Relaxed structures: Pd(001) on Y2Si2O7(111) (thortveitite structure)

The metal film is strained to fit the substrate, and the learned potential PET-MAD placed it. DFT then relaxed the substrate's upper half and the film's two nearest planes, with the rest of the film rigid.

The interface (42 O, 44 Pd, 12 Si and 12 Y atoms), relaxed in r2SCAN+rVV10:
110
Lattice="4.7687 7.7443 0 -6.5275 7.7443 0 0 0 27.3385" pbc="T T F"
O -4.476 7.568 5.5
O 1.172 7.568 5.5
O 0.054 3.977 5.797
O -0.826 11.721 5.797
Y -3.905 5.251 6.072
Y 1.743 5.251 6.072
O -1.197 1.606 6.3
O -2.076 9.35 6.3
Si -3.348 8.263 6.473
Si 2.3 8.263 6.473
O -2.489 3.855 6.63
O -3.368 11.599 6.63
Si -1.007 3.266 6.777
O -2.454 6.92 6.782
O 3.194 6.92 6.782
Si -1.887 11.01 6.777
Y -6.134 7.64 7.173
Y -0.486 7.64 7.173
O -4.32 8.92 7.596
O 1.328 8.92 7.596
O -4.836 6.021 7.923
O 0.812 6.021 7.923
O -0.431 3.315 8.317
O -1.311 11.06 8.317
O -0.126 0.644 9.217
Y 1.426 2.353 9.202
O -1.005 8.388 9.217
Y 0.546 10.097 9.202
Si -4.184 5.828 9.404
Si 1.464 5.828 9.404
O -3.308 4.454 9.479
O 2.34 4.454 9.479
O -3.219 7.075 9.834
O 2.429 7.075 9.834
O -3.129 9.66 10.232
O 2.522 9.658 10.225
Y -1.337 3.968 10.305
Si -2.243 8.299 10.276
Si 3.408 8.299 10.275
Y -2.215 11.714 10.303
O 0.185 5.724 10.425
O -0.69 13.468 10.429
O 0.477 2.986 11.259
O -0.415 10.724 11.261
O -1.621 8.058 11.765
O 4.063 8.072 11.757
O -2.116 5.087 11.984
O -2.971 12.851 11.989
Y -0.326 6.44 12.472
Y -1.194 14.182 12.472
Si 0.99 3.075 12.808
O -3.939 7.039 12.826
O 1.698 7.112 12.756
Si 0.12 10.754 12.805
O -4.143 10.094 13.031
O 1.557 10.112 12.971
Si -3.111 5.662 13.115
Si 2.536 5.748 13.063
O 1.25 4.71 13.215
O 0.343 12.388 13.274
Y -2.716 8.757 13.687
Y 2.993 8.813 13.669
O -0.177 2.603 13.825
O -1.009 10.141 13.79
O -1.951 6.218 14.138
O 3.658 6.361 14.112
Pd 0.212 3.337 15.941
Pd -0.941 9.831 15.973
Pd -2.445 4.011 16.118
Pd 0.946 6.257 16.12
Pd -1.67 7.039 16.088
Pd -4.346 7.657 16.139
Pd -3.659 10.407 16.103
Pd -0.269 12.617 16.109
Pd -2.94 13.18 16.067
Pd -0.45 0.577 16.228
Pd 1.653 9.011 16.199
Pd 1.883 4.437 17.938
Pd -0.728 5.132 17.926
Pd -1.429 2.361 17.998
Pd -3.352 5.87 17.963
Pd 2.619 7.233 17.995
Pd -0.059 7.99 17.984
Pd -2.645 8.717 17.966
Pd -5.309 9.42 17.995
Pd 0.659 10.801 17.997
Pd -1.983 11.504 17.954
Pd -1.252 14.283 17.998
Pd -0.47 0.585 19.825
Pd 0.237 3.401 19.825
Pd -2.411 4.105 19.825
Pd 0.944 6.217 19.825
Pd -1.703 6.921 19.825
Pd -4.351 7.625 19.825
Pd 1.651 9.034 19.825
Pd -0.996 9.738 19.825
Pd -3.644 10.442 19.825
Pd -0.289 12.554 19.825
Pd -2.936 13.258 19.825
Pd -1.44 2.345 21.771
Pd 1.914 4.457 21.771
Pd -0.733 5.161 21.771
Pd -3.381 5.865 21.771
Pd 2.621 7.273 21.771
Pd -0.026 7.978 21.771
Pd -2.673 8.682 21.771
Pd -5.321 9.386 21.771
Pd 0.681 10.794 21.771
Pd -1.966 11.498 21.771
Pd -1.259 14.314 21.771

The substrate's slab alone (42 O, 12 Si and 12 Y atoms), relaxed in r2SCAN+rVV10:
66
Lattice="4.7687 7.7443 0 -6.5275 7.7443 0 0 0 27.3385" pbc="T T F"
O -4.476 7.568 5.5
O 1.172 7.568 5.5
O 0.054 3.977 5.797
O -0.826 11.721 5.797
Y -3.905 5.251 6.072
Y 1.743 5.251 6.072
O -1.197 1.606 6.3
O -2.076 9.35 6.3
Si -3.348 8.263 6.473
Si 2.3 8.263 6.473
O -2.489 3.855 6.63
O -3.368 11.599 6.63
Si -1.007 3.266 6.777
O -2.454 6.92 6.782
O 3.194 6.92 6.782
Si -1.887 11.01 6.777
Y -6.134 7.64 7.173
Y -0.486 7.64 7.173
O -4.32 8.92 7.596
O 1.328 8.92 7.596
O -4.836 6.021 7.923
O 0.812 6.021 7.923
O -0.431 3.315 8.317
O -1.311 11.06 8.317
O -0.126 0.644 9.217
Y 1.426 2.353 9.202
O -1.005 8.388 9.217
Y 0.546 10.097 9.202
Si -4.184 5.828 9.404
Si 1.464 5.828 9.404
O -3.308 4.454 9.479
O 2.34 4.454 9.479
O -3.219 7.075 9.834
O 2.429 7.075 9.834
Y -1.333 3.967 10.322
Si -2.244 8.296 10.259
Si 3.404 8.296 10.26
O -3.129 9.657 10.253
O 2.519 9.657 10.252
Y -2.213 11.712 10.32
O 0.176 5.724 10.414
O -0.704 13.468 10.413
O 0.51 3.015 11.275
O -0.371 10.761 11.274
O -1.595 8.048 11.732
O 4.051 8.047 11.733
O -2.122 5.063 12.029
O -3.007 12.812 12.021
Y -0.345 6.386 12.48
Y -1.227 14.128 12.48
O -4.001 7.077 12.767
O 1.649 7.077 12.782
Si 0.959 3.038 12.863
Si 0.08 10.782 12.862
Si -3.114 5.741 13.121
Si 2.535 5.738 13.124
O -4.187 10.037 13.136
O 1.465 10.041 13.127
O 1.252 4.679 13.318
O 0.372 12.424 13.319
Y -2.636 8.763 13.56
Y 3.008 8.769 13.562
O -0.229 2.477 13.78
O -1.102 10.216 13.782
O 3.635 6.438 14.123
O -2.021 6.455 14.121

The substrate's slab alone (42 O, 12 Si and 12 Y atoms), relaxed in r2SCAN+rVV10:
66
Lattice="4.7687 7.7443 0 -6.5275 7.7443 0 0 0 27.3385" pbc="T T F"
O -4.476 7.568 5.5
O 1.172 7.568 5.5
O 0.054 3.977 5.797
O -0.826 11.721 5.797
Y -3.905 5.251 6.072
Y 1.743 5.251 6.072
O -1.197 1.606 6.3
O -2.076 9.35 6.3
Si -3.348 8.263 6.473
Si 2.3 8.263 6.473
O -2.489 3.855 6.63
O -3.368 11.599 6.63
Si -1.007 3.266 6.777
O -2.454 6.92 6.782
O 3.194 6.92 6.782
Si -1.887 11.01 6.777
Y -6.134 7.64 7.173
Y -0.486 7.64 7.173
O -4.32 8.92 7.596
O 1.328 8.92 7.596
O -4.836 6.021 7.923
O 0.812 6.021 7.923
O -0.431 3.315 8.317
O -1.311 11.06 8.317
O -0.126 0.644 9.217
Y 1.426 2.353 9.202
O -1.005 8.388 9.217
Y 0.546 10.097 9.202
Si -4.184 5.828 9.404
Si 1.464 5.828 9.404
O -3.308 4.454 9.479
O 2.34 4.454 9.479
O -3.219 7.075 9.834
O 2.429 7.075 9.834
O -3.127 9.659 10.242
O 2.521 9.659 10.242
Y -1.332 3.966 10.316
Si -2.245 8.297 10.257
Si 3.403 8.297 10.257
Y -2.211 11.711 10.316
O 0.176 5.724 10.413
O -0.703 13.468 10.413
O 0.511 3.016 11.279
O -0.368 10.76 11.279
O -1.595 8.05 11.729
O 4.053 8.05 11.729
O -2.126 5.075 12.021
O -3.005 12.82 12.021
Y -0.344 6.39 12.479
Y -1.223 14.134 12.479
O -4 7.094 12.776
O 1.648 7.094 12.777
Si 0.993 3.042 12.861
Si 0.114 10.786 12.861
Si -3.115 5.754 13.117
Si 2.533 5.754 13.117
O -4.121 10.09 13.105
O 1.527 10.09 13.105
O 1.25 4.692 13.314
O 0.371 12.437 13.314
Y -2.615 8.772 13.565
Y 3.033 8.772 13.565
O -0.162 2.436 13.8
O -1.041 10.18 13.8
O -2.015 6.458 14.118
O 3.633 6.458 14.118

The strained film alone (44 Pd atoms), relaxed in r2SCAN+rVV10:
44
Lattice="4.7687 7.7443 0 -6.5275 7.7443 0 0 0 27.3385" pbc="T T F"
Pd -0.565 0.671 16.593
Pd 0.142 3.487 16.593
Pd -2.505 4.191 16.593
Pd 0.849 6.303 16.593
Pd -1.798 7.007 16.593
Pd -4.445 7.711 16.593
Pd 1.557 9.119 16.593
Pd -1.091 9.823 16.593
Pd -3.738 10.527 16.593
Pd -0.384 12.64 16.593
Pd -3.031 13.344 16.593
Pd -1.538 2.431 18.447
Pd 1.816 4.543 18.447
Pd -0.831 5.247 18.447
Pd -3.478 5.951 18.447
Pd 2.523 7.359 18.447
Pd -0.124 8.063 18.447
Pd -2.771 8.767 18.447
Pd -5.418 9.471 18.447
Pd 0.583 10.879 18.447
Pd -2.064 11.583 18.447
Pd -1.357 14.399 18.447
Pd 0.138 3.486 20.313
Pd -2.51 4.19 20.313
Pd 0.845 6.302 20.313
Pd -1.802 7.006 20.313
Pd -4.45 7.71 20.313
Pd 4.199 8.414 20.313
Pd 1.552 9.118 20.313
Pd -1.095 9.822 20.313
Pd -3.743 10.526 20.313
Pd -0.388 12.638 20.313
Pd -3.035 13.342 20.313
Pd -1.54 2.43 22.259
Pd 1.815 4.542 22.259
Pd -0.832 5.246 22.259
Pd -3.48 5.95 22.259
Pd 2.522 7.358 22.259
Pd -0.125 8.062 22.259
Pd -2.773 8.766 22.259
Pd -5.42 9.47 22.259
Pd 0.582 10.878 22.259
Pd -2.065 11.582 22.259
Pd -1.358 14.398 22.259
